Relaxed structures from a DFT study of these cases:
- (cyclopentadienyl)indium adsorbed on amorphous SiO2 with 4.1 OH per nm²
- the reaction O-H* + InCp → O-In* + CpH (InCp = (cyclopentadienyl)indium) on amorphous SiO2 with 4.1 OH per nm²

They can include metastable forms and reference structures, such as a clean host or a free molecule. Learned potentials proposed many of the starting structures, and made any amorphous part.

A slab (C5H17InO60Si29), relaxed in r2SCAN+rVV10 with the first 34 atoms held:
112
Lattice="12.0481 0 0 -0.1842 12.0409 0 0 0 30" pbc="T T F"
H 6.495 8.504 6
H 1.397 2.37 6.221
H 5.891 4.253 6.189
H 11.44 11.547 6.236
O 0.269 11.59 6.618
O 0.771 2.226 6.933
O 8.161 3.645 7.092
H 10.634 4.226 7.212
Si 6.606 3.958 7.436
Si 6.571 8.685 7.449
Si 0.771 0.764 7.654
O 7.192 10.182 7.744
H 2.94 4.14 7.884
Si 9.444 3.98 8.027
O 5.941 2.668 8.148
O 7.549 7.546 8.092
O 5.076 8.57 8.086
O 2.237 0.405 8.21
O 6.488 5.182 8.481
O 9.145 0.083 8.704
O 11.695 0.874 8.784
O 9.067 5.368 8.81
O 3.884 10.753 8.875
O 9.703 2.679 8.951
Si 7.654 6.183 8.968
Si 7.948 10.878 9
Si 3.326 0.06 9.346
Si 10.2 1.178 9.301
Si 4.285 9.267 9.312
O 8.806 9.659 9.647
O 2.968 8.441 9.835
O 6.863 11.426 10.101
O 5.329 9.28 10.562
O 2.308 11.819 10.685
Si 3.02 4.297 9.33
O 3.02 5.893 9.459
O 4.471 1.164 9.66
Si 5.366 2.514 9.668
O 4.389 3.748 9.99
O 1.815 3.593 10.157
O 7.311 6.421 10.531
Si 2.85 7.02 10.573
O 6.529 2.612 10.811
O 10.345 1.092 10.902
Si 9.195 9.466 11.215
O 1.406 6.784 11.272
O 11.732 3.273 11.535
O 10.677 9.995 11.503
O 4.133 7.029 11.581
Si 1.298 3.314 11.669
O 8.994 7.953 11.711
Si 7.106 11.485 11.703
O 9.043 3.179 11.76
Si 10.454 2.366 11.907
Si 4.96 8.402 11.912
Si 7.615 2.433 12.003
Si 7.65 7.074 11.965
Si 2.005 0.283 12.14
O 7.959 0.856 12.06
O 8.175 10.355 12.104
O 1.955 1.919 12.222
O 0.324 11.796 12.362
O 6.404 7.993 12.495
O 1.686 4.576 12.645
Si 1.162 6.127 12.742
O 5.857 11.309 12.716
Si 11.422 10.583 12.81
O 3.969 9.258 12.853
O 7.922 6.021 13.15
O 11.701 6.166 13.33
O 2.754 11.619 13.27
O 10.723 1.839 13.399
O 0.238 9.335 13.361
O 7.148 2.769 13.519
O 1.96 7.178 13.709
O 10.357 11.237 13.871
Si 3.36 10.272 13.96
H 3.805 3.084 14.174
H 4.954 5.506 14.378
Si 1.159 8.454 14.369
Si 5.953 11.259 14.365
Si 10.334 0.705 14.48
H 8.005 10.356 14.456
Si 8.25 6.403 14.715
O 9.684 7.185 14.712
Si 11.178 6.59 14.842
O 6.253 0.717 14.925
O 8.798 1.028 14.878
Si 7.396 1.848 14.853
O 2.283 9.488 14.889
O 7.132 10.248 14.851
O 4.566 10.687 14.937
C 4.17 3.54 15.083
C 4.777 4.815 15.19
H 7.042 8.268 15.157
O 7.107 7.327 15.373
O 0.134 7.758 15.412
O 8.522 5.078 15.589
O 11.314 0.768 15.762
H 7.911 4.338 15.779
O 11.223 5.313 15.831
H 10.327 4.961 15.984
O 7.337 2.797 16.163
H 11.328 1.569 16.289
C 4.149 2.952 16.37
H 6.448 3.01 16.516
In 2.498 5.031 16.506
C 5.132 5.023 16.545
H 3.771 1.97 16.613
H 5.631 5.896 16.935
C 4.748 3.867 17.278
H 4.874 3.718 18.341

A slab (C5H17InO60Si29), relaxed in r2SCAN+rVV10 with the first 34 atoms held:
112
Lattice="12.0481 0 0 -0.1842 12.0409 0 0 0 30" pbc="T T F"
H 6.495 8.504 6
H 1.397 2.37 6.221
H 5.891 4.253 6.189
H 11.44 11.547 6.236
O 0.269 11.59 6.618
O 0.771 2.226 6.933
O 8.161 3.645 7.092
H 10.634 4.226 7.212
Si 6.606 3.958 7.436
Si 6.571 8.685 7.449
Si 0.771 0.764 7.654
O 7.192 10.182 7.744
H 2.94 4.14 7.884
Si 9.444 3.98 8.027
O 5.941 2.668 8.148
O 7.549 7.546 8.092
O 5.076 8.57 8.086
O 2.237 0.405 8.21
O 6.488 5.182 8.481
O 9.145 0.083 8.704
O 11.695 0.874 8.784
O 9.067 5.368 8.81
O 3.884 10.753 8.875
O 9.703 2.679 8.951
Si 7.654 6.183 8.968
Si 7.948 10.878 9
Si 3.326 0.06 9.346
Si 10.2 1.178 9.301
Si 4.285 9.267 9.312
O 8.806 9.659 9.647
O 2.968 8.441 9.835
O 6.863 11.426 10.101
O 5.329 9.28 10.562
O 2.308 11.819 10.685
Si 3.013 4.29 9.328
O 3.003 5.886 9.465
O 4.47 1.164 9.659
Si 5.364 2.514 9.668
O 4.384 3.746 9.99
O 1.804 3.57 10.133
O 7.322 6.418 10.536
Si 2.845 7.021 10.57
O 6.528 2.615 10.806
O 10.352 1.1 10.902
Si 9.194 9.471 11.216
O 1.396 6.803 11.268
O 11.725 3.288 11.537
O 10.676 9.999 11.511
O 4.129 7.027 11.576
Si 1.293 3.311 11.652
O 9 7.957 11.715
Si 7.105 11.49 11.705
O 9.036 3.184 11.768
Si 10.45 2.374 11.909
Si 4.962 8.397 11.909
O 7.967 0.859 12.045
Si 7.608 2.432 12.005
Si 7.659 7.076 11.968
Si 2.003 0.28 12.14
O 8.167 10.352 12.102
O 1.939 1.914 12.208
O 0.332 11.776 12.391
O 6.404 7.983 12.495
O 1.708 4.584 12.598
Si 1.183 6.126 12.733
O 5.861 11.327 12.725
O 3.973 9.259 12.848
Si 11.402 10.582 12.833
O 7.956 6.037 13.164
O 2.767 11.629 13.268
O 10.723 1.852 13.402
O 11.729 6.129 13.352
O 0.188 9.32 13.407
O 7.114 2.763 13.511
O 1.969 7.192 13.693
O 10.322 11.246 13.869
Si 3.37 10.277 13.952
H 3.425 3.19 14.318
Si 1.166 8.454 14.373
Si 5.955 11.272 14.376
Si 10.31 0.722 14.482
H 8.016 10.397 14.49
Si 8.278 6.407 14.727
O 8.762 1.013 14.847
O 9.737 7.134 14.769
O 6.23 0.726 14.95
Si 7.369 1.868 14.871
Si 11.235 6.562 14.861
O 2.281 9.501 14.877
O 7.134 10.259 14.856
O 4.57 10.681 14.938
C 2.847 3.267 15.227
H 7.037 8.252 15.162
O 7.142 7.319 15.397
O 0.184 7.723 15.442
H 2.121 1.182 15.527
O 8.412 5.031 15.592
H 3.028 5.426 15.746
O 11.265 0.821 15.776
O 11.173 5.268 15.844
H 11.818 1.603 15.893
C 2.147 2.211 15.858
H 9.319 4.868 15.905
C 2.627 4.448 15.974
H 7.527 3.706 16.066
H -0.056 4.819 16.116
O 7.183 2.793 16.166
C 1.491 2.739 16.999
C 1.787 4.124 17.07
In 4.174 2.846 17.456
H 0.908 2.179 17.718
H 1.478 4.799 17.857

A slab (C5H17InO60Si29), relaxed in r2SCAN+rVV10 with the first 34 atoms held:
112
Lattice="12.0481 0 0 -0.1842 12.0409 0 0 0 30" pbc="T T F"
H 6.495 8.504 6
H 1.397 2.37 6.221
H 5.891 4.253 6.189
H 11.44 11.547 6.236
O 0.269 11.59 6.618
O 0.771 2.226 6.933
O 8.161 3.645 7.092
H 10.634 4.226 7.212
Si 6.606 3.958 7.436
Si 6.571 8.685 7.449
Si 0.771 0.764 7.654
O 7.192 10.182 7.744
H 2.94 4.14 7.884
Si 9.444 3.98 8.027
O 5.941 2.668 8.148
O 7.549 7.546 8.092
O 5.076 8.57 8.086
O 2.237 0.405 8.21
O 6.488 5.182 8.481
O 9.145 0.083 8.704
O 11.695 0.874 8.784
O 9.067 5.368 8.81
O 3.884 10.753 8.875
O 9.703 2.679 8.951
Si 7.654 6.183 8.968
Si 7.948 10.878 9
Si 3.326 0.06 9.346
Si 10.2 1.178 9.301
Si 4.285 9.267 9.312
O 8.806 9.659 9.647
O 2.968 8.441 9.835
O 6.863 11.426 10.101
O 5.329 9.28 10.562
O 2.308 11.819 10.685
Si 3.013 4.29 9.327
O 3.004 5.885 9.465
O 4.47 1.164 9.66
Si 5.365 2.514 9.668
O 4.384 3.747 9.989
O 1.804 3.57 10.134
O 7.321 6.417 10.536
Si 2.845 7.021 10.57
O 6.528 2.616 10.806
O 10.353 1.1 10.903
Si 9.194 9.471 11.216
O 1.395 6.803 11.267
O 11.726 3.289 11.539
O 10.677 9.997 11.511
O 4.128 7.027 11.577
Si 1.294 3.311 11.652
O 9 7.957 11.714
Si 7.106 11.49 11.705
O 9.038 3.184 11.769
Si 10.451 2.373 11.91
Si 4.961 8.397 11.909
O 7.968 0.859 12.042
Si 7.609 2.432 12.004
Si 7.658 7.076 11.967
Si 2.003 0.279 12.14
O 8.168 10.352 12.102
O 1.939 1.914 12.21
O 0.333 11.774 12.391
O 6.404 7.984 12.494
O 1.711 4.584 12.6
Si 1.183 6.126 12.732
O 5.862 11.329 12.727
O 3.973 9.26 12.847
Si 11.402 10.581 12.832
O 7.951 6.04 13.166
O 2.767 11.63 13.27
O 10.725 1.851 13.404
O 11.729 6.127 13.35
O 0.189 9.319 13.407
O 7.118 2.761 13.51
O 1.969 7.19 13.693
O 10.323 11.245 13.868
Si 3.371 10.277 13.951
H 3.344 3.13 14.345
Si 1.166 8.452 14.373
Si 5.955 11.276 14.378
Si 10.313 0.722 14.485
H 8.024 10.422 14.524
Si 8.274 6.423 14.726
O 8.761 1.002 14.844
O 9.736 7.146 14.76
Si 7.374 1.867 14.87
Si 11.23 6.564 14.856
O 2.281 9.501 14.876
O 7.133 10.263 14.861
O 4.571 10.682 14.938
O 6.23 0.729 14.953
H 7.047 8.282 15.15
C 2.775 3.203 15.259
O 7.144 7.348 15.388
O 0.185 7.719 15.441
O 8.4 5.055 15.604
H 2.199 1.086 15.651
H 2.819 5.387 15.694
O 11.253 0.822 15.787
O 11.153 5.272 15.839
H 11.884 1.547 15.875
C 2.158 2.127 15.942
H 9.308 4.886 15.909
C 2.488 4.394 15.965
H 7.533 3.712 16.059
H 11.965 4.805 16.104
O 7.198 2.796 16.163
C 1.484 2.654 17.074
C 1.689 4.056 17.088
In 4.15 2.95 17.496
H 0.939 2.084 17.814
H 1.345 4.739 17.854

A slab (C5H17InO60Si29), relaxed in r2SCAN+rVV10 with the first 34 atoms held:
112
Lattice="12.0481 0 0 -0.1842 12.0409 0 0 0 30" pbc="T T F"
H 6.495 8.504 6
H 1.397 2.37 6.221
H 5.891 4.253 6.189
H 11.44 11.547 6.236
O 0.269 11.59 6.618
O 0.771 2.226 6.933
O 8.161 3.645 7.092
H 10.634 4.226 7.212
Si 6.606 3.958 7.436
Si 6.571 8.685 7.449
Si 0.771 0.764 7.654
O 7.192 10.182 7.744
H 2.94 4.14 7.884
Si 9.444 3.98 8.027
O 5.941 2.668 8.148
O 7.549 7.546 8.092
O 5.076 8.57 8.086
O 2.237 0.405 8.21
O 6.488 5.182 8.481
O 9.145 0.083 8.704
O 11.695 0.874 8.784
O 9.067 5.368 8.81
O 3.884 10.753 8.875
O 9.703 2.679 8.951
Si 7.654 6.183 8.968
Si 7.948 10.878 9
Si 3.326 0.06 9.346
Si 10.2 1.178 9.301
Si 4.285 9.267 9.312
O 8.806 9.659 9.647
O 2.968 8.441 9.835
O 6.863 11.426 10.101
O 5.329 9.28 10.562
O 2.308 11.819 10.685
Si 3.017 4.295 9.328
O 3.03 5.891 9.45
O 4.473 1.161 9.66
Si 5.364 2.513 9.668
O 4.383 3.743 9.991
O 1.803 3.595 10.144
O 7.321 6.421 10.536
Si 2.856 7.017 10.563
O 6.531 2.616 10.804
O 10.347 1.099 10.904
Si 9.191 9.471 11.216
O 1.407 6.785 11.252
O 11.725 3.283 11.539
O 10.671 10.004 11.506
O 4.134 7.028 11.576
Si 1.294 3.318 11.661
O 8.997 7.96 11.72
Si 7.101 11.492 11.704
O 9.037 3.181 11.783
Si 10.452 2.369 11.914
Si 4.959 8.4 11.911
O 7.964 0.859 12.045
Si 7.605 2.432 12.007
Si 7.654 7.077 11.967
Si 2.001 0.285 12.136
O 8.165 10.354 12.107
O 1.939 1.916 12.199
O 0.326 11.787 12.376
O 6.403 7.988 12.499
O 1.688 4.583 12.622
Si 1.185 6.13 12.725
O 5.856 11.328 12.723
O 3.97 9.262 12.849
Si 11.41 10.587 12.819
O 7.946 6.034 13.161
O 11.716 6.165 13.314
O 2.759 11.63 13.267
O 10.73 1.842 13.408
O 0.202 9.331 13.386
O 7.103 2.759 13.512
O 1.964 7.204 13.677
O 10.34 11.241 13.876
Si 3.362 10.28 13.953
H 3.484 2.174 14.447
Si 1.164 8.457 14.361
H 7.971 10.325 14.377
Si 5.947 11.269 14.374
Si 10.296 0.718 14.474
H 4.795 4.515 14.468
Si 8.269 6.395 14.725
O 8.747 0.995 14.831
Si 11.221 6.578 14.825
O 9.718 7.144 14.767
O 7.128 10.251 14.842
Si 7.359 1.861 14.868
O 2.274 9.504 14.88
O 4.563 10.681 14.94
O 6.223 0.719 14.956
C 3.233 3.033 15.051
C 3.926 4.269 15.063
H 6.996 8.214 15.167
O 7.124 7.286 15.409
O 0.162 7.739 15.42
O 8.425 5.017 15.582
O 11.255 0.938 15.762
H 9.345 4.839 15.848
O 11.179 5.258 15.778
C 2.13 3.137 15.933
H -0.05 4.744 15.863
C 3.257 5.137 15.957
H 1.407 2.359 16.137
H 7.553 3.696 16.063
O 7.208 2.782 16.169
H 3.541 6.156 16.18
H 11.181 0.332 16.501
C 2.147 4.44 16.496
H 1.487 4.815 17.268
In 4.378 3.184 17.398

A slab (C5H17InO60Si29), relaxed in r2SCAN+rVV10 with the first 34 atoms held:
112
Lattice="12.0481 0 0 -0.1842 12.0409 0 0 0 30" pbc="T T F"
H 6.495 8.504 6
H 1.397 2.37 6.221
H 5.891 4.253 6.189
H 11.44 11.547 6.236
O 0.269 11.59 6.618
O 0.771 2.226 6.933
O 8.161 3.645 7.092
H 10.634 4.226 7.212
Si 6.606 3.958 7.436
Si 6.571 8.685 7.449
Si 0.771 0.764 7.654
O 7.192 10.182 7.744
H 2.94 4.14 7.884
Si 9.444 3.98 8.027
O 5.941 2.668 8.148
O 7.549 7.546 8.092
O 5.076 8.57 8.086
O 2.237 0.405 8.21
O 6.488 5.182 8.481
O 9.145 0.083 8.704
O 11.695 0.874 8.784
O 9.067 5.368 8.81
O 3.884 10.753 8.875
O 9.703 2.679 8.951
Si 7.654 6.183 8.968
Si 7.948 10.878 9
Si 3.326 0.06 9.346
Si 10.2 1.178 9.301
Si 4.285 9.267 9.312
O 8.806 9.659 9.647
O 2.968 8.441 9.835
O 6.863 11.426 10.101
O 5.329 9.28 10.562
O 2.308 11.819 10.685
Si 3.013 4.291 9.327
O 3.006 5.886 9.463
O 4.47 1.164 9.66
Si 5.364 2.514 9.668
O 4.383 3.746 9.99
O 1.803 3.572 10.133
O 7.321 6.417 10.537
Si 2.846 7.02 10.569
O 6.527 2.616 10.806
O 10.352 1.1 10.903
Si 9.194 9.471 11.217
O 1.396 6.801 11.266
O 11.725 3.29 11.537
O 10.675 10 11.513
O 4.129 7.027 11.576
Si 1.294 3.312 11.652
O 9 7.957 11.715
Si 7.106 11.49 11.705
O 9.036 3.185 11.767
Si 10.45 2.375 11.908
Si 4.961 8.397 11.909
O 7.967 0.859 12.044
Si 7.608 2.433 12.004
Si 7.658 7.076 11.967
Si 2.002 0.28 12.14
O 8.167 10.353 12.102
O 1.937 1.914 12.206
O 0.332 11.776 12.391
O 6.404 7.983 12.495
O 1.709 4.584 12.601
Si 1.184 6.126 12.732
O 5.861 11.327 12.727
O 3.973 9.26 12.847
Si 11.403 10.582 12.834
O 7.954 6.038 13.165
O 11.729 6.13 13.349
O 2.767 11.63 13.268
O 10.722 1.854 13.401
O 0.188 9.32 13.408
O 7.117 2.763 13.51
O 1.969 7.192 13.692
O 10.325 11.248 13.873
Si 3.37 10.278 13.951
H 3.447 3.042 14.309
Si 1.166 8.453 14.373
Si 5.954 11.275 14.377
Si 10.312 0.725 14.483
H 8.022 10.416 14.521
Si 8.276 6.414 14.726
O 8.762 1.007 14.846
O 9.737 7.138 14.766
Si 7.371 1.868 14.869
Si 11.233 6.562 14.857
O 2.281 9.502 14.876
O 7.132 10.262 14.862
O 4.57 10.682 14.938
O 6.229 0.728 14.951
C 2.869 3.189 15.209
H 7.042 8.266 15.157
O 7.143 7.333 15.393
O 0.184 7.72 15.441
H 2.095 1.142 15.634
O 8.406 5.043 15.599
H 3.096 5.371 15.593
O 11.262 0.833 15.78
O 11.167 5.267 15.838
H 11.834 1.605 15.88
C 2.14 2.19 15.9
C 2.674 4.418 15.88
H 9.314 4.877 15.907
H 7.53 3.709 16.063
H -0.062 4.812 16.101
O 7.189 2.794 16.164
C 1.49 2.803 17.001
C 1.821 4.182 16.989
In 4.18 2.885 17.466
H 0.888 2.303 17.748
H 1.526 4.913 17.73

A slab (C5H17InO60Si29), relaxed in r2SCAN+rVV10 with the first 34 atoms held:
112
Lattice="12.0481 0 0 -0.1842 12.0409 0 0 0 30" pbc="T T F"
H 6.495 8.504 6
H 1.397 2.37 6.221
H 5.891 4.253 6.189
H 11.44 11.547 6.236
O 0.269 11.59 6.618
O 0.771 2.226 6.933
O 8.161 3.645 7.092
H 10.634 4.226 7.212
Si 6.606 3.958 7.436
Si 6.571 8.685 7.449
Si 0.771 0.764 7.654
O 7.192 10.182 7.744
H 2.94 4.14 7.884
Si 9.444 3.98 8.027
O 5.941 2.668 8.148
O 7.549 7.546 8.092
O 5.076 8.57 8.086
O 2.237 0.405 8.21
O 6.488 5.182 8.481
O 9.145 0.083 8.704
O 11.695 0.874 8.784
O 9.067 5.368 8.81
O 3.884 10.753 8.875
O 9.703 2.679 8.951
Si 7.654 6.183 8.968
Si 7.948 10.878 9
Si 3.326 0.06 9.346
Si 10.2 1.178 9.301
Si 4.285 9.267 9.312
O 8.806 9.659 9.647
O 2.968 8.441 9.835
O 6.863 11.426 10.101
O 5.329 9.28 10.562
O 2.308 11.819 10.685
Si 3.014 4.293 9.328
O 3.021 5.89 9.455
O 4.473 1.161 9.659
Si 5.363 2.513 9.667
O 4.381 3.743 9.991
O 1.799 3.59 10.139
O 7.321 6.422 10.535
Si 2.853 7.018 10.566
O 6.529 2.614 10.804
O 10.346 1.098 10.904
Si 9.192 9.473 11.217
O 1.404 6.795 11.258
O 11.723 3.281 11.54
O 10.671 10.009 11.508
O 4.135 7.028 11.575
Si 1.292 3.316 11.658
O 8.999 7.961 11.719
Si 7.1 11.491 11.704
O 9.035 3.18 11.781
Si 10.45 2.369 11.915
Si 4.961 8.399 11.911
O 7.963 0.857 12.049
Si 7.604 2.431 12.007
Si 7.657 7.077 11.967
Si 2.003 0.285 12.137
O 8.164 10.353 12.106
O 1.942 1.916 12.193
O 0.327 11.788 12.383
O 6.405 7.985 12.499
O 1.69 4.585 12.611
Si 1.184 6.131 12.728
O 5.853 11.325 12.721
Si 11.406 10.59 12.824
O 3.971 9.26 12.85
O 7.956 6.032 13.157
O 11.72 6.155 13.327
O 2.76 11.629 13.267
O 10.725 1.844 13.409
O 0.194 9.331 13.394
O 7.098 2.76 13.509
O 1.964 7.202 13.684
O 10.332 11.246 13.878
Si 3.363 10.279 13.953
H 4.064 2.843 14.1
Si 1.162 8.457 14.365
H 7.97 10.322 14.37
Si 5.946 11.267 14.372
Si 10.291 0.724 14.48
Si 8.278 6.382 14.724
O 8.745 1.014 14.844
Si 11.228 6.568 14.839
O 9.724 7.135 14.776
O 7.131 10.253 14.841
Si 7.349 1.868 14.87
C 3.419 3.237 14.872
O 2.272 9.506 14.879
O 4.562 10.68 14.94
O 6.219 0.718 14.95
H 1.977 1.57 15.224
H 4.215 5.298 15.179
H 7.001 8.196 15.171
C 3.498 4.532 15.438
O 7.128 7.268 15.41
O 0.165 7.738 15.427
C 2.314 2.571 15.451
O 8.434 4.997 15.568
O 11.256 0.937 15.763
H 9.352 4.826 15.848
O 11.189 5.256 15.799
H -0.063 4.699 15.862
H 7.521 3.697 16.075
O 7.162 2.788 16.168
C 1.709 3.451 16.38
C 2.442 4.665 16.374
H 11.199 0.318 16.492
H 0.877 3.202 17.027
H 2.243 5.536 16.983
In 4.191 2.832 17.324

A slab (H12O60Si29), relaxed in r2SCAN+rVV10 with the first 34 atoms held:
101
Lattice="12.0481 0 0 -0.1842 12.0409 0 0 0 30" pbc="T T F"
H 6.495 8.504 6
H 1.397 2.37 6.221
H 5.891 4.253 6.189
H 11.44 11.547 6.236
O 0.269 11.59 6.618
O 0.771 2.226 6.933
O 8.161 3.645 7.092
H 10.634 4.226 7.212
Si 6.606 3.958 7.436
Si 6.571 8.685 7.449
Si 0.771 0.764 7.654
O 7.192 10.182 7.744
H 2.94 4.14 7.884
Si 9.444 3.98 8.027
O 5.941 2.668 8.148
O 7.549 7.546 8.092
O 5.076 8.57 8.086
O 2.237 0.405 8.21
O 6.488 5.182 8.481
O 9.145 0.083 8.704
O 11.695 0.874 8.784
O 9.067 5.368 8.81
O 3.884 10.753 8.875
O 9.703 2.679 8.951
Si 7.654 6.183 8.968
Si 7.948 10.878 9
Si 3.326 0.06 9.346
Si 10.2 1.178 9.301
Si 4.285 9.267 9.312
O 8.806 9.659 9.647
O 2.968 8.441 9.835
O 6.863 11.426 10.101
O 5.329 9.28 10.562
O 2.308 11.819 10.685
Si 3.023 4.3 9.331
O 3.027 5.895 9.465
O 4.475 1.162 9.661
Si 5.368 2.513 9.666
O 4.391 3.745 9.991
O 1.812 3.602 10.154
O 7.31 6.46 10.519
Si 2.853 7.023 10.579
O 6.554 2.623 10.787
O 10.338 1.077 10.9
Si 9.19 9.481 11.219
O 1.409 6.788 11.28
O 11.739 3.257 11.535
O 10.664 10.029 11.502
O 4.133 7.037 11.587
Si 1.31 3.317 11.671
O 9.006 7.969 11.734
Si 7.089 11.487 11.708
O 9.064 3.161 11.845
Si 10.486 2.326 11.917
Si 4.965 8.406 11.922
O 7.965 0.854 12.04
Si 7.6 2.419 12.007
Si 7.658 7.093 11.957
Si 2.005 0.29 12.138
O 8.152 10.349 12.107
O 1.968 1.925 12.212
O 0.312 11.828 12.351
O 6.404 7.971 12.52
O 1.682 4.581 12.645
O 5.846 11.344 12.727
Si 1.16 6.13 12.75
Si 11.414 10.615 12.81
O 3.982 9.263 12.868
O 7.958 5.958 13.05
O 11.691 6.159 13.334
O 0.242 9.369 13.339
O 2.741 11.615 13.263
O 10.76 1.817 13.41
O 7.09 2.782 13.498
H 9.323 3.851 13.64
O 1.93 7.191 13.725
O 10.347 11.251 13.879
Si 3.363 10.285 13.968
Si 1.139 8.483 14.364
H 7.947 10.307 14.364
Si 5.945 11.311 14.387
Si 10.287 0.72 14.498
O 9.356 4.271 14.51
Si 8.591 5.705 14.514
O 8.74 1.029 14.823
O 6.21 0.774 14.94
Si 7.357 1.906 14.879
Si 11.287 6.511 14.905
O 9.692 6.837 14.893
O 2.275 9.501 14.888
O 7.134 10.336 14.879
O 4.555 10.722 14.945
O 0.074 7.829 15.397
O 7.447 5.589 15.662
O 11.235 0.947 15.785
H 11.257 4.472 15.751
O 11.699 5.314 15.903
H 6.92 6.349 15.915
H 7.272 3.788 16.106
O 7.25 2.823 16.18
H 11.002 0.555 16.627

A slab (H11InO60Si29), relaxed in r2SCAN+rVV10 with the first 34 atoms held:
101
Lattice="12.0481 0 0 -0.1842 12.0409 0 0 0 30" pbc="T T F"
H 6.495 8.504 6
H 1.397 2.37 6.221
H 5.891 4.253 6.189
H 11.44 11.547 6.236
O 0.269 11.59 6.618
O 0.771 2.226 6.933
O 8.161 3.645 7.092
H 10.634 4.226 7.212
Si 6.606 3.958 7.436
Si 6.571 8.685 7.449
Si 0.771 0.764 7.654
O 7.192 10.182 7.744
H 2.94 4.14 7.884
Si 9.444 3.98 8.027
O 5.941 2.668 8.148
O 7.549 7.546 8.092
O 5.076 8.57 8.086
O 2.237 0.405 8.21
O 6.488 5.182 8.481
O 9.145 0.083 8.704
O 11.695 0.874 8.784
O 9.067 5.368 8.81
O 3.884 10.753 8.875
O 9.703 2.679 8.951
Si 7.654 6.183 8.968
Si 7.948 10.878 9
Si 3.326 0.06 9.346
Si 10.2 1.178 9.301
Si 4.285 9.267 9.312
O 8.806 9.659 9.647
O 2.968 8.441 9.835
O 6.863 11.426 10.101
O 5.329 9.28 10.562
O 2.308 11.819 10.685
Si 3.026 4.302 9.331
O 3.037 5.897 9.465
O 4.474 1.162 9.661
Si 5.367 2.512 9.663
O 4.393 3.745 9.994
O 1.816 3.607 10.155
O 7.308 6.464 10.517
Si 2.849 7.023 10.578
O 6.56 2.621 10.774
O 10.338 1.074 10.899
Si 9.181 9.482 11.223
O 1.402 6.784 11.268
O 11.741 3.256 11.523
O 10.65 10.04 11.51
O 4.127 7.038 11.593
Si 1.309 3.32 11.67
O 9.004 7.97 11.737
Si 7.083 11.495 11.709
O 9.068 3.16 11.828
Si 10.489 2.326 11.912
Si 4.969 8.405 11.923
O 7.966 0.858 12.044
Si 7.606 2.424 11.995
Si 7.671 7.074 11.963
Si 1.998 0.29 12.136
O 8.131 10.341 12.109
O 1.971 1.928 12.212
O 0.302 11.838 12.345
O 6.399 7.941 12.529
O 1.673 4.586 12.645
Si 1.14 6.135 12.741
O 5.834 11.366 12.724
Si 11.4 10.632 12.815
O 4.001 9.261 12.884
O 7.975 5.927 13.033
O 11.67 6.173 13.311
O 0.232 9.391 13.35
O 2.728 11.606 13.259
O 10.768 1.826 13.406
O 7.067 2.804 13.472
H 9.389 3.896 13.598
O 1.915 7.197 13.712
O 10.331 11.274 13.878
Si 3.359 10.285 13.972
H 7.895 10.261 14.308
Si 1.121 8.484 14.363
Si 5.932 11.344 14.386
Si 10.276 0.743 14.499
O 9.39 4.263 14.491
Si 8.546 5.674 14.552
O 8.732 1.084 14.821
O 6.197 0.81 14.935
Si 7.344 1.945 14.866
Si 11.259 6.501 14.892
O 9.668 6.809 14.912
O 2.274 9.489 14.887
O 7.131 10.386 14.879
O 4.542 10.752 14.946
In 5.272 5.639 15.1
O 0.055 7.819 15.384
O 7.348 5.577 15.587
H 11.253 4.464 15.715
O 11.219 0.958 15.791
O 11.72 5.294 15.861
O 7.171 2.899 16.137
H 7.405 3.847 16.063
H 10.965 0.581 16.635

A slab (H11InO60Si29), relaxed in r2SCAN+rVV10 with the first 34 atoms held:
101
Lattice="12.0481 0 0 -0.1842 12.0409 0 0 0 30" pbc="T T F"
H 6.495 8.504 6
H 1.397 2.37 6.221
H 5.891 4.253 6.189
H 11.44 11.547 6.236
O 0.269 11.59 6.618
O 0.771 2.226 6.933
O 8.161 3.645 7.092
H 10.634 4.226 7.212
Si 6.606 3.958 7.436
Si 6.571 8.685 7.449
Si 0.771 0.764 7.654
O 7.192 10.182 7.744
H 2.94 4.14 7.884
Si 9.444 3.98 8.027
O 5.941 2.668 8.148
O 7.549 7.546 8.092
O 5.076 8.57 8.086
O 2.237 0.405 8.21
O 6.488 5.182 8.481
O 9.145 0.083 8.704
O 11.695 0.874 8.784
O 9.067 5.368 8.81
O 3.884 10.753 8.875
O 9.703 2.679 8.951
Si 7.654 6.183 8.968
Si 7.948 10.878 9
Si 3.326 0.06 9.346
Si 10.2 1.178 9.301
Si 4.285 9.267 9.312
O 8.806 9.659 9.647
O 2.968 8.441 9.835
O 6.863 11.426 10.101
O 5.329 9.28 10.562
O 2.308 11.819 10.685
Si 3.023 4.3 9.332
O 3.035 5.895 9.465
O 4.475 1.161 9.66
Si 5.368 2.511 9.664
O 4.389 3.742 9.993
O 1.811 3.608 10.158
O 7.299 6.471 10.512
Si 2.851 7.022 10.577
O 6.561 2.619 10.773
O 10.338 1.075 10.9
Si 9.183 9.483 11.221
O 1.406 6.788 11.271
O 11.739 3.249 11.539
O 10.655 10.037 11.506
O 4.129 7.039 11.592
Si 1.308 3.319 11.673
O 9.004 7.971 11.731
Si 7.087 11.494 11.709
O 9.066 3.161 11.837
Si 10.482 2.321 11.921
Si 4.971 8.403 11.921
O 7.969 0.857 12.043
Si 7.603 2.423 11.998
Si 7.673 7.071 11.957
Si 2 0.292 12.136
O 8.137 10.343 12.109
O 1.974 1.928 12.213
O 0.304 11.84 12.346
O 6.402 7.94 12.538
O 1.67 4.586 12.648
Si 1.142 6.135 12.742
O 5.843 11.364 12.732
Si 11.407 10.627 12.81
O 4.006 9.26 12.885
O 7.994 5.921 13.013
O 11.669 6.18 13.304
O 0.245 9.387 13.338
O 2.731 11.605 13.258
O 10.749 1.816 13.418
O 7.062 2.794 13.472
H 9.352 3.885 13.648
O 1.919 7.192 13.719
O 10.338 11.262 13.876
Si 3.358 10.284 13.971
Si 1.126 8.484 14.361
H 7.937 10.319 14.422
Si 5.932 11.338 14.392
Si 10.265 0.717 14.509
O 9.345 4.272 14.533
Si 8.526 5.697 14.545
O 8.73 1.091 14.837
Si 7.338 1.955 14.872
Si 11.249 6.52 14.877
O 9.66 6.832 14.885
O 2.276 9.488 14.887
O 7.095 10.326 14.888
O 4.541 10.746 14.949
O 6.213 0.797 14.95
O 0.052 7.826 15.38
O 7.322 5.697 15.58
H 11.169 4.498 15.678
In 5.664 7.037 15.672
O 11.178 0.77 15.839
O 11.677 5.299 15.85
H 7.243 3.884 16.017
O 7.197 2.916 16.138
H 10.938 1.382 16.536
